Relaxed surfaces of BaPCs4 (P4/nmm)

Miller indices refer to the conventional cell with roughly a = 5.7 Å, c = 29.4 Å. A slab's termination, or an adsorbate's site, needn't be the most stable one. Unless it was free, the lattice is the bulk crystal's, which may come from another functional.

A (001) slab (2 Ba, 8 Cs and 2 P atoms, net moment 0.2 μB), relaxed in r2SCAN with the first 7 atoms held:
12
Lattice="5.695 0 0 0 5.695 0 0 0 42.1341" pbc="T T F"
Ba 4.271 1.424 13.351
Ba 1.424 4.271 13.351
P 4.271 4.271 14.878
Cs 1.424 1.424 16.346
Cs 4.271 4.271 18.511
Cs 1.424 1.424 22.199
Cs 4.271 4.271 26.096
Cs 1.424 1.424 8.147
Cs 4.271 4.271 10.395
P 1.424 1.424 11.816
Cs 1.424 1.424 30.031
Cs 4.271 4.271 33.877

A (001) slab (2 Ba, 8 Cs and 2 P atoms, net moment 0.9 μB), relaxed in r2SCAN with the first 8 atoms held:
12
Lattice="5.695 0 0 0 5.695 0 0 0 41.9246" pbc="T T F"
Cs 4.271 4.271 16.038
Cs 1.424 1.424 19.726
Cs 4.271 4.271 21.891
P 1.424 1.424 23.36
Ba 4.271 1.424 24.887
Ba 1.424 4.271 24.887
P 4.271 4.271 26.414
Cs 1.424 1.424 27.882
Cs 4.271 4.271 8.19
Cs 1.424 1.424 12.142
Cs 4.271 4.271 30.047
Cs 1.424 1.424 33.735

A (103) slab (6 Ba, 24 Cs and 6 P atoms, net moment 2.6 μB), relaxed in r2SCAN with the first 14 atoms held:
36
Lattice="5.695 0 0 0 34.0397 0 0 0 31.7011" pbc="T T F"
Cs 1.424 19.301 13.116
Cs 4.271 25.911 13.66
Cs 4.271 15.999 14.492
Ba 4.271 21.892 14.619
Cs 1.424 11.38 15.104
P 1.424 23.212 15.386
Cs 4.271 6.581 15.611
Cs 1.424 1.734 16.09
P 4.271 19.142 16.316
Cs 4.271 30.974 16.597
Ba 1.424 20.462 17.082
Cs 1.424 26.355 17.209
Cs 1.424 16.442 18.041
Cs 4.271 23.053 18.585
Cs 1.424 22.411 8.346
Cs 4.271 19.076 9.466
Ba 4.271 25.08 9.69
Cs 1.424 14.328 10.223
P 1.424 25.863 10.688
Cs 4.271 9.437 10.829
Cs 1.424 29.209 11.234
Cs 1.424 4.66 11.323
P 4.271 22.114 11.278
Cs 4.271 34.026 11.789
Ba 1.424 23.22 12.197
Ba 4.271 19.134 19.504
Cs 1.424 8.328 19.912
Cs 4.271 3.654 20.378
P 1.424 20.24 20.423
Cs 4.271 13.145 20.467
Cs 1.424 32.917 20.872
P 4.271 16.491 21.013
Cs 4.271 28.026 21.478
Ba 1.424 17.274 22.011
Cs 1.424 23.278 22.235
Cs 4.271 19.943 23.355

A (102) slab (4 Ba, 16 Cs and 4 P atoms, net moment 1.9 μB), relaxed in r2SCAN with the first 12 atoms held:
24
Lattice="5.695 0 0 0 31.5679 0 0 0 28.0711" pbc="T T F"
Cs 1.424 22.096 11.627
Cs 1.424 7.263 11.995
Ba 4.271 24.89 12.708
Cs 4.271 2.601 13.244
P 1.424 26.314 13.259
Cs 4.271 19.049 13.501
Cs 1.424 29.703 14.57
Cs 1.424 14.583 14.827
P 4.271 22.438 14.812
Ba 1.424 23.862 15.363
Cs 4.271 9.921 16.076
Cs 4.271 26.656 16.444
Cs 4.271 21.954 7.586
Cs 1.424 16.929 9.361
P 4.271 24.564 9.687
Ba 1.424 25.83 9.823
Cs 4.271 12.139 10.889
Cs 4.271 28.585 11.324
Cs 1.424 20.167 16.747
Cs 1.424 5.045 17.182
Ba 4.271 22.922 18.248
P 1.424 24.188 18.384
Cs 4.271 0.255 18.71
Cs 1.424 26.798 20.485

A (100) slab (4 Ba, 16 Cs and 4 P atoms, net moment 1.8 μB), relaxed in r2SCAN with the first 6 atoms held:
24
Lattice="5.695 0 0 0 29.4415 0 0 0 27.77" pbc="T T F"
Ba 1.424 0 13.885
P 4.271 1.527 13.885
Cs 4.271 5.161 13.885
Cs 4.271 12.745 13.885
Cs 4.271 20.593 13.885
Cs 4.271 26.446 13.885
Cs 4.271 4.668 7.391
Ba 1.424 0.27 8.01
Cs 4.271 20.79 8.285
Cs 4.271 26.564 8.419
P 4.271 1.477 8.479
Cs 1.424 8.756 10.811
P 1.424 27.914 10.782
Cs 1.424 3 10.999
Cs 1.424 16.758 10.987
Cs 1.424 24.369 11.127
Ba 4.271 29.374 11.119
P 1.424 27.915 16.484
Cs 1.424 2.995 16.588
Cs 1.424 16.724 16.593
Cs 1.424 8.809 16.721
Ba 4.271 29.196 16.891
Cs 1.424 24.701 17.488
Cs 4.271 12.884 19.245
